Relaxed structures from a DFT study of the gas-phase reaction Zr(N(CH3)2)4 + SiH3OH → Zr(N(CH3)2)3(OSiH3) + HN(CH3)2; second reactant: a molecular model of a lone silanol, in its smallest model, surface modeled: silica

They can include metastable forms and fragments. Learned potentials proposed many of the starting structures.

A free molecule (6 C, 21 H, 3 N, 1 O, 1 Si and 1 Zr atoms, singlet), relaxed in ωB97X-D3(BJ):
33
pbc="F F F"
Zr 0.071 -0.129 -0.089
C 2.138 -0.35 1.949
H 2.553 0.472 2.566
H 2.477 -1.309 2.387
H 2.609 -0.27 0.95
N 0.693 -0.274 1.839
C 0.005 -0.394 3.104
H 0.285 0.42 3.802
H 0.234 -1.353 3.609
H -1.084 -0.342 2.949
C -2.441 -1.562 0.24
H -2.986 -2.052 -0.59
H -1.596 -2.228 0.506
H -3.114 -1.533 1.119
N -1.957 -0.242 -0.121
C -3.003 0.679 -0.501
H -3.72 0.849 0.326
H -3.584 0.307 -1.368
H -2.568 1.653 -0.774
C 0.342 1.83 -2.222
H -0.332 2.684 -2.432
H -0.16 0.923 -2.612
H 1.263 1.969 -2.82
N 0.621 1.69 -0.805
C 1.294 2.831 -0.227
H 0.685 3.752 -0.312
H 1.486 2.654 0.843
H 2.265 3.031 -0.722
O 0.868 -1.582 -1.192
Si 1.507 -2.745 -2.121
H 0.793 -4.038 -1.921
H 1.411 -2.384 -3.565
H 2.946 -2.957 -1.794

The products' complex (8 C, 28 H, 4 N, 1 O, 1 Si and 1 Zr atoms, singlet), relaxed in ωB97X-D3(BJ):
43
pbc="F F F"
Zr 0.057 -0.034 -0.259
C -2.866 0.856 -0.187
H -2.298 1.695 0.25
H -3.387 1.25 -1.082
H -3.645 0.561 0.546
N -1.978 -0.238 -0.515
C -2.645 -1.323 -1.193
H -3.186 -0.979 -2.097
H -3.391 -1.838 -0.55
H -1.918 -2.082 -1.532
C 1.179 -2.84 1.159
H 1.109 -3.86 1.579
H 1.611 -2.179 1.923
H 1.84 -2.846 0.282
N -0.134 -2.311 0.769
C -1.075 -2.301 1.895
H -1.195 -3.301 2.35
H -0.694 -1.61 2.661
H -2.05 -1.93 1.554
C -0.374 1.949 -2.542
H -0.911 1.032 -2.841
H -1.117 2.772 -2.513
H 0.347 2.185 -3.349
N 0.278 1.767 -1.259
C 1.025 2.941 -0.869
H 0.378 3.841 -0.813
H 1.839 3.173 -1.586
H 1.481 2.796 0.122
C 2.191 0.588 1.799
H 2.599 1.612 1.919
H 2.727 0.123 0.952
H 2.463 0.02 2.713
N 0.765 0.593 1.558
C 0.009 1.247 2.6
H 0.308 2.307 2.73
H -1.068 1.234 2.363
H 0.136 0.75 3.584
O 1.269 -1.126 -1.441
H -0.508 -2.899 0.031
Si 2.413 -0.533 -2.435
H 3.27 0.476 -1.743
H 1.836 0.1 -3.652
H 3.309 -1.639 -2.883

The reactants' complex (8 C, 28 H, 4 N, 1 O, 1 Si and 1 Zr atoms, singlet), relaxed in ωB97X-D3(BJ):
43
pbc="F F F"
Zr 0.286 0.036 0.088
C 2.142 2.351 0.394
H 2.229 1.994 -0.646
H 1.814 3.409 0.347
H 3.158 2.334 0.835
N 1.212 1.527 1.141
C 1.065 1.955 2.513
H 0.672 2.989 2.585
H 2.031 1.937 3.058
H 0.368 1.295 3.054
C -1.173 2.633 -0.968
H -0.841 3.297 -1.792
H -2.276 2.733 -0.899
H -0.74 3.013 -0.03
N -0.764 1.262 -1.189
C -1.303 0.731 -2.426
H -0.978 -0.311 -2.58
H -2.412 0.745 -2.445
H -0.958 1.314 -3.304
C 2.084 -2.223 -0.962
H 1.849 -2.936 -1.777
H 1.667 -2.646 -0.034
H 3.186 -2.197 -0.852
N 1.535 -0.906 -1.228
C 2.062 -0.326 -2.447
H 1.613 0.663 -2.628
H 1.842 -0.961 -3.329
H 3.162 -0.198 -2.401
C -2.287 -0.203 1.43
H -1.639 0.377 2.112
H -2.781 0.505 0.745
H -3.054 -0.691 2.057
N -1.494 -1.19 0.685
C -2.334 -1.859 -0.305
H -1.719 -2.493 -0.959
H -2.871 -1.126 -0.928
H -3.084 -2.507 0.188
O 0.505 -1.19 1.977
H 1.235 -1.314 2.592
Si -0.667 -2.507 1.921
H 0.16 -3.252 2.969
H -1.981 -2.588 2.644
H -0.523 -3.476 0.794

The reactants' complex (8 C, 28 H, 4 N, 1 O, 1 Si and 1 Zr atoms, singlet), relaxed in ωB97X-D3(BJ):
43
pbc="F F F"
Zr -0.185 -0.025 0.254
C -1.023 1.732 2.723
H -1.842 0.996 2.734
H -0.518 1.685 3.708
H -1.473 2.741 2.63
N -0.105 1.453 1.64
C 1.008 2.377 1.578
H 1.624 2.35 2.497
H 0.672 3.422 1.423
H 1.68 2.123 0.739
C -0.533 2.316 -1.807
H 0.11 2.427 -2.705
H -1.474 2.867 -2.013
H -0.031 2.831 -0.973
N -0.784 0.929 -1.479
C -1.454 0.232 -2.556
H -1.665 -0.812 -2.27
H -2.424 0.706 -2.811
H -0.851 0.211 -3.487
C 2.594 0.262 -1.4
H 3.53 -0.229 -1.73
H 2.875 1.125 -0.781
H 2.056 0.627 -2.29
N 1.765 -0.664 -0.637
C 1.356 -1.777 -1.505
H 0.629 -2.426 -0.989
H 2.221 -2.41 -1.773
H 0.894 -1.406 -2.434
C -3.063 -0.539 0.516
H -2.902 0.548 0.408
H -3.686 -0.858 -0.344
H -3.657 -0.697 1.438
N -1.794 -1.243 0.563
C -1.951 -2.674 0.672
H -0.968 -3.168 0.71
H -2.511 -3.096 -0.187
H -2.505 -2.958 1.59
O 0.993 -1.618 1.398
H 0.861 -1.964 2.286
Si 2.68 -1.323 0.993
H 3.094 -1.954 2.324
H 3.55 -2.175 0.113
H 3.204 0.056 1.236
